Relaxed structures from a DFT study of SiCl3N(CH3)2 adsorbed on Si-terminated tetragonal WSi2(112)

They can include metastable forms and reference structures, such as a clean host or a free molecule. Learned potentials proposed many of the starting structures, and made any amorphous part.

A slab (C2Cl3H6NSi61W24), relaxed in rev-vdW-DF2 with the first 48 atoms held:
97
Lattice="12.8777 0 0 -3.2607 9.6582 0 0 0 27.5" pbc="T T F"
Si 3.079 3.092 6
Si 9.518 3.092 6
Si -0.154 6.311 6
Si 6.285 6.311 6
Si 3.051 9.531 6
Si 9.49 9.531 6
Si 5.51 2.3 6.67
Si 11.949 2.3 6.67
Si 2.276 5.519 6.67
Si 8.715 5.519 6.67
Si -0.957 8.739 6.67
Si 5.482 8.739 6.67
W 1.479 1.485 7.322
W 7.918 1.485 7.322
W 4.685 4.705 7.322
W 11.124 4.705 7.322
W 1.451 7.924 7.322
W 7.89 7.924 7.322
Si 3.887 0.671 7.973
Si 10.326 0.671 7.973
Si 0.654 3.89 7.973
Si 7.093 3.89 7.973
Si 3.86 7.109 7.973
Si 10.299 7.109 7.973
Si 3.085 3.098 8.643
Si 9.524 3.098 8.643
Si -0.148 6.317 8.643
Si 6.29 6.317 8.643
Si 3.057 9.537 8.643
Si 9.496 9.537 8.643
W 5.493 2.283 9.294
W 11.932 2.283 9.294
W 2.26 5.503 9.294
W 8.699 5.503 9.294
W -0.973 8.722 9.294
W 5.465 8.722 9.294
Si 1.462 1.468 9.946
Si 7.901 1.468 9.946
Si 4.668 4.688 9.946
Si 11.107 4.688 9.946
Si 1.435 7.907 9.946
Si 7.874 7.907 9.946
Si 3.893 0.676 10.616
Si 10.332 0.676 10.616
Si 0.66 3.896 10.616
Si 7.099 3.896 10.616
Si 3.866 7.115 10.616
Si 10.304 7.115 10.616
W 3.075 3.092 11.268
W 9.517 3.089 11.272
W -0.153 6.31 11.28
W 6.281 6.309 11.271
W 3.052 9.525 11.266
W 9.488 9.531 11.274
Si 5.508 2.298 11.882
Si 11.944 2.297 11.889
Si 2.273 5.513 11.888
Si 8.703 5.516 11.872
Si -0.962 8.744 11.851
Si 5.476 8.736 11.885
Si 1.451 7.903 12.744
Si 1.463 1.464 12.763
Si 7.902 1.455 12.767
Si 4.668 4.675 12.761
Si 11.109 4.674 12.76
Si 7.87 7.894 12.768
W 3.912 0.694 13.177
W 10.357 0.702 13.182
W 0.683 3.92 13.187
W 7.12 3.92 13.182
W 3.885 7.14 13.182
W 10.322 7.139 13.166
Si 3.087 3.052 13.874
Si 9.525 3.052 13.888
Si -0.15 6.277 13.877
Si 6.287 6.276 13.887
Si 3.06 9.497 13.874
Si 9.502 9.497 13.877
Si 5.667 2.234 14.389
Si 12.111 2.238 14.412
Si 2.457 5.441 14.407
Si 8.901 5.447 14.357
Si -0.791 8.638 14.385
Si 5.657 8.67 14.403
H 1.323 9.128 16.246
H 2.886 1.151 16.259
H 1.183 0.756 16.617
N -0.733 8.747 16.556
H 0.955 7.43 16.661
C 2.224 0.524 16.875
C 0.707 8.476 16.884
Cl -1.355 5.722 17.093
Cl 9.127 8.109 17.142
Si -1.806 7.658 17.498
H 2.409 0.724 17.942
H 0.906 8.7 17.942
Cl -1.439 7.985 19.491

A slab (C2Cl3H6NSi61W24), relaxed in rev-vdW-DF2 with the first 48 atoms held:
97
Lattice="12.8777 0 0 -3.2607 9.6582 0 0 0 27.5" pbc="T T F"
Si 3.079 3.092 6
Si 9.518 3.092 6
Si -0.154 6.311 6
Si 6.285 6.311 6
Si 3.051 9.531 6
Si 9.49 9.531 6
Si 5.51 2.3 6.67
Si 11.949 2.3 6.67
Si 2.276 5.519 6.67
Si 8.715 5.519 6.67
Si -0.957 8.739 6.67
Si 5.482 8.739 6.67
W 1.479 1.485 7.322
W 7.918 1.485 7.322
W 4.685 4.705 7.322
W 11.124 4.705 7.322
W 1.451 7.924 7.322
W 7.89 7.924 7.322
Si 3.887 0.671 7.973
Si 10.326 0.671 7.973
Si 0.654 3.89 7.973
Si 7.093 3.89 7.973
Si 3.86 7.109 7.973
Si 10.299 7.109 7.973
Si 3.085 3.098 8.643
Si 9.524 3.098 8.643
Si -0.148 6.317 8.643
Si 6.29 6.317 8.643
Si 3.057 9.537 8.643
Si 9.496 9.537 8.643
W 5.493 2.283 9.294
W 11.932 2.283 9.294
W 2.26 5.503 9.294
W 8.699 5.503 9.294
W -0.973 8.722 9.294
W 5.465 8.722 9.294
Si 1.462 1.468 9.946
Si 7.901 1.468 9.946
Si 4.668 4.688 9.946
Si 11.107 4.688 9.946
Si 1.435 7.907 9.946
Si 7.874 7.907 9.946
Si 3.893 0.676 10.616
Si 10.332 0.676 10.616
Si 0.66 3.896 10.616
Si 7.099 3.896 10.616
Si 3.866 7.115 10.616
Si 10.304 7.115 10.616
W 3.077 3.089 11.269
W 9.518 3.093 11.283
W -0.154 6.306 11.265
W 6.283 6.312 11.27
W 3.05 9.529 11.27
W 9.486 9.53 11.268
Si 5.499 2.295 11.882
Si 11.943 2.295 11.883
Si 2.271 5.517 11.884
Si 8.71 5.522 11.858
Si -0.959 8.736 11.883
Si 5.476 8.737 11.888
Si 11.123 4.687 12.75
Si 1.463 1.455 12.758
Si 7.899 1.458 12.763
Si 4.661 4.673 12.768
Si 1.433 7.893 12.766
Si 7.875 7.91 12.757
W 3.914 0.699 13.185
W 10.354 0.702 13.185
W 0.683 3.921 13.176
W 7.112 3.918 13.169
W 3.889 7.141 13.181
W 10.322 7.134 13.18
Si 3.082 3.058 13.884
Si 9.518 3.07 13.886
Si -0.149 6.278 13.874
Si 6.292 6.291 13.855
Si 3.056 9.499 13.882
Si 9.498 9.492 13.88
Si 5.682 2.24 14.389
Si 12.121 2.231 14.389
Si 2.437 5.459 14.403
Si 8.846 5.454 14.401
Si -0.806 8.673 14.391
Si 5.608 8.71 14.415
H 8.034 7.627 16.249
H 6.424 5.924 16.481
H 6.887 4.206 16.593
N 8.512 5.596 16.611
H 9.747 7.341 16.658
C 8.715 7.053 16.897
Cl -1.315 5.019 16.962
C 7.11 5.213 16.966
Cl 9.216 2.624 17.271
Si 9.67 4.587 17.533
H 8.491 7.27 17.952
H 6.962 5.265 18.057
Cl 9.465 5.032 19.526

A slab (C2Cl3H6NSi61W24), relaxed in rev-vdW-DF2 with the first 48 atoms held:
97
Lattice="12.8777 0 0 -3.2607 9.6582 0 0 0 27.5" pbc="T T F"
Si 3.079 3.092 6
Si 9.518 3.092 6
Si -0.154 6.311 6
Si 6.285 6.311 6
Si 3.051 9.531 6
Si 9.49 9.531 6
Si 5.51 2.3 6.67
Si 11.949 2.3 6.67
Si 2.276 5.519 6.67
Si 8.715 5.519 6.67
Si -0.957 8.739 6.67
Si 5.482 8.739 6.67
W 1.479 1.485 7.322
W 7.918 1.485 7.322
W 4.685 4.705 7.322
W 11.124 4.705 7.322
W 1.451 7.924 7.322
W 7.89 7.924 7.322
Si 3.887 0.671 7.973
Si 10.326 0.671 7.973
Si 0.654 3.89 7.973
Si 7.093 3.89 7.973
Si 3.86 7.109 7.973
Si 10.299 7.109 7.973
Si 3.085 3.098 8.643
Si 9.524 3.098 8.643
Si -0.148 6.317 8.643
Si 6.29 6.317 8.643
Si 3.057 9.537 8.643
Si 9.496 9.537 8.643
W 5.493 2.283 9.294
W 11.932 2.283 9.294
W 2.26 5.503 9.294
W 8.699 5.503 9.294
W -0.973 8.722 9.294
W 5.465 8.722 9.294
Si 1.462 1.468 9.946
Si 7.901 1.468 9.946
Si 4.668 4.688 9.946
Si 11.107 4.688 9.946
Si 1.435 7.907 9.946
Si 7.874 7.907 9.946
Si 3.893 0.676 10.616
Si 10.332 0.676 10.616
Si 0.66 3.896 10.616
Si 7.099 3.896 10.616
Si 3.866 7.115 10.616
Si 10.304 7.115 10.616
W 3.077 3.088 11.277
W 9.516 3.089 11.27
W -0.157 6.309 11.272
W 6.282 6.309 11.272
W 3.049 9.528 11.272
W 9.488 9.528 11.27
Si 5.504 2.298 11.877
Si 11.943 2.297 11.88
Si 2.269 5.521 11.864
Si 8.711 5.519 11.882
Si -0.964 8.739 11.883
Si 5.479 8.739 11.881
Si 1.464 1.455 12.764
Si 7.906 1.455 12.759
Si 4.676 4.672 12.76
Si 11.107 4.675 12.762
Si 1.436 7.895 12.759
Si 7.877 7.895 12.766
W 3.919 0.703 13.177
W 10.355 0.703 13.178
W 0.684 3.922 13.174
W 7.125 3.925 13.175
W 3.891 7.145 13.174
W 10.329 7.142 13.179
Si 3.085 3.04 13.909
Si 9.526 3.056 13.885
Si -0.146 6.264 13.891
Si 6.292 6.272 13.888
Si 3.059 9.487 13.89
Si 9.501 9.495 13.886
Si 2.494 5.423 14.34
Si -0.75 2.231 14.384
Si 5.718 2.215 14.373
Si 8.901 5.445 14.392
Si -0.745 8.64 14.389
Si 5.676 8.657 14.39
H 1.73 1.152 16.551
H 4.105 0.771 16.822
H 0.973 2.628 17.2
Cl 5.022 4.864 17.252
C 1.747 1.873 17.387
N 3.072 2.493 17.451
C 4.141 1.507 17.642
H 5.127 1.993 17.624
Cl 1.712 5.253 17.571
Si 3.316 4.063 18.057
H 1.503 1.329 18.318
H 4.03 0.969 18.601
Cl 3.534 4.141 20.104

A slab (C2Cl3H6NSi61W24), relaxed in rev-vdW-DF2 with the first 48 atoms held:
97
Lattice="12.8777 0 0 -3.2607 9.6582 0 0 0 27.5" pbc="T T F"
Si 3.079 3.092 6
Si 9.518 3.092 6
Si -0.154 6.311 6
Si 6.285 6.311 6
Si 3.051 9.531 6
Si 9.49 9.531 6
Si 5.51 2.3 6.67
Si 11.949 2.3 6.67
Si 2.276 5.519 6.67
Si 8.715 5.519 6.67
Si -0.957 8.739 6.67
Si 5.482 8.739 6.67
W 1.479 1.485 7.322
W 7.918 1.485 7.322
W 4.685 4.705 7.322
W 11.124 4.705 7.322
W 1.451 7.924 7.322
W 7.89 7.924 7.322
Si 3.887 0.671 7.973
Si 10.326 0.671 7.973
Si 0.654 3.89 7.973
Si 7.093 3.89 7.973
Si 3.86 7.109 7.973
Si 10.299 7.109 7.973
Si 3.085 3.098 8.643
Si 9.524 3.098 8.643
Si -0.148 6.317 8.643
Si 6.29 6.317 8.643
Si 3.057 9.537 8.643
Si 9.496 9.537 8.643
W 5.493 2.283 9.294
W 11.932 2.283 9.294
W 2.26 5.503 9.294
W 8.699 5.503 9.294
W -0.973 8.722 9.294
W 5.465 8.722 9.294
Si 1.462 1.468 9.946
Si 7.901 1.468 9.946
Si 4.668 4.688 9.946
Si 11.107 4.688 9.946
Si 1.435 7.907 9.946
Si 7.874 7.907 9.946
Si 3.893 0.676 10.616
Si 10.332 0.676 10.616
Si 0.66 3.896 10.616
Si 7.099 3.896 10.616
Si 3.866 7.115 10.616
Si 10.304 7.115 10.616
W 3.075 3.091 11.269
W 9.517 3.09 11.27
W -0.153 6.312 11.283
W 6.282 6.309 11.27
W 3.052 9.526 11.265
W 9.488 9.532 11.27
Si 5.507 2.298 11.882
Si 11.943 2.298 11.889
Si 2.272 5.514 11.883
Si 8.704 5.515 11.881
Si -0.961 8.742 11.857
Si 5.477 8.736 11.884
Si 1.451 7.906 12.748
Si 1.464 1.47 12.758
Si 7.9 1.455 12.764
Si 4.669 4.674 12.76
Si 11.105 4.676 12.763
Si 7.868 7.891 12.77
W 3.912 0.694 13.179
W 10.355 0.703 13.182
W 0.682 3.921 13.185
W 7.12 3.919 13.185
W 3.888 7.141 13.176
W 10.32 7.138 13.169
Si 3.088 3.051 13.88
Si 9.522 3.059 13.883
Si -0.152 6.286 13.887
Si 6.287 6.277 13.884
Si 3.057 9.495 13.874
Si 9.499 9.509 13.854
Si 5.668 2.229 14.389
Si 12.082 2.266 14.414
Si 2.456 5.445 14.389
Si 8.893 5.456 14.387
Si -0.817 8.667 14.402
Si 5.645 8.676 14.402
H 1.629 1.182 16.24
H 9.637 9.129 16.482
H 10.11 7.413 16.591
N -1.15 8.811 16.608
H 3.341 0.9 16.656
C 2.309 0.61 16.891
Cl 1.903 8.244 16.965
C -2.551 8.421 16.964
Cl -0.437 5.845 17.283
Si 0.011 7.811 17.536
H 2.08 0.829 17.946
H -2.698 8.47 18.056
Cl -0.197 8.267 19.526

A slab (C2Cl3H6NSi61W24), relaxed in rev-vdW-DF2 with the first 48 atoms held:
97
Lattice="12.8777 0 0 -3.2607 9.6582 0 0 0 27.5" pbc="T T F"
Si 3.079 3.092 6
Si 9.518 3.092 6
Si -0.154 6.311 6
Si 6.285 6.311 6
Si 3.051 9.531 6
Si 9.49 9.531 6
Si 5.51 2.3 6.67
Si 11.949 2.3 6.67
Si 2.276 5.519 6.67
Si 8.715 5.519 6.67
Si -0.957 8.739 6.67
Si 5.482 8.739 6.67
W 1.479 1.485 7.322
W 7.918 1.485 7.322
W 4.685 4.705 7.322
W 11.124 4.705 7.322
W 1.451 7.924 7.322
W 7.89 7.924 7.322
Si 3.887 0.671 7.973
Si 10.326 0.671 7.973
Si 0.654 3.89 7.973
Si 7.093 3.89 7.973
Si 3.86 7.109 7.973
Si 10.299 7.109 7.973
Si 3.085 3.098 8.643
Si 9.524 3.098 8.643
Si -0.148 6.317 8.643
Si 6.29 6.317 8.643
Si 3.057 9.537 8.643
Si 9.496 9.537 8.643
W 5.493 2.283 9.294
W 11.932 2.283 9.294
W 2.26 5.503 9.294
W 8.699 5.503 9.294
W -0.973 8.722 9.294
W 5.465 8.722 9.294
Si 1.462 1.468 9.946
Si 7.901 1.468 9.946
Si 4.668 4.688 9.946
Si 11.107 4.688 9.946
Si 1.435 7.907 9.946
Si 7.874 7.907 9.946
Si 3.893 0.676 10.616
Si 10.332 0.676 10.616
Si 0.66 3.896 10.616
Si 7.099 3.896 10.616
Si 3.866 7.115 10.616
Si 10.304 7.115 10.616
W 3.078 3.09 11.27
W 9.514 3.091 11.268
W -0.157 6.309 11.269
W 6.285 6.312 11.283
W 3.05 9.532 11.27
W 9.491 9.526 11.265
Si 5.504 2.298 11.889
Si 11.946 2.298 11.882
Si 2.265 5.515 11.881
Si 8.71 5.514 11.883
Si -0.962 8.736 11.884
Si 5.478 8.742 11.857
Si 7.89 7.906 12.748
Si 1.461 1.455 12.765
Si 7.902 1.47 12.759
Si 4.666 4.677 12.763
Si 11.108 4.674 12.76
Si 1.429 7.892 12.771
W 3.916 0.702 13.182
W 10.35 0.694 13.18
W 0.681 3.918 13.185
W 7.12 3.921 13.185
W 3.88 7.137 13.169
W 10.326 7.14 13.176
Si 3.083 3.06 13.882
Si 9.526 3.052 13.88
Si -0.152 6.278 13.884
Si 6.286 6.288 13.886
Si 3.059 9.509 13.854
Si 9.495 9.497 13.874
Si 12.102 2.233 14.39
Si 5.638 2.269 14.415
Si 8.89 5.447 14.389
Si 2.451 5.458 14.388
Si -0.798 8.679 14.403
Si 5.618 8.669 14.401
H 8.067 1.182 16.246
H 3.195 9.141 16.482
H 3.655 7.422 16.588
N 5.283 8.809 16.608
H 9.78 0.895 16.655
C 8.748 0.608 16.893
Cl 8.332 8.229 16.963
C 3.88 8.427 16.963
Cl 5.983 5.837 17.269
Si 6.439 7.8 17.531
H 8.524 0.823 17.949
H 3.734 8.476 18.054
Cl 6.231 8.244 19.524
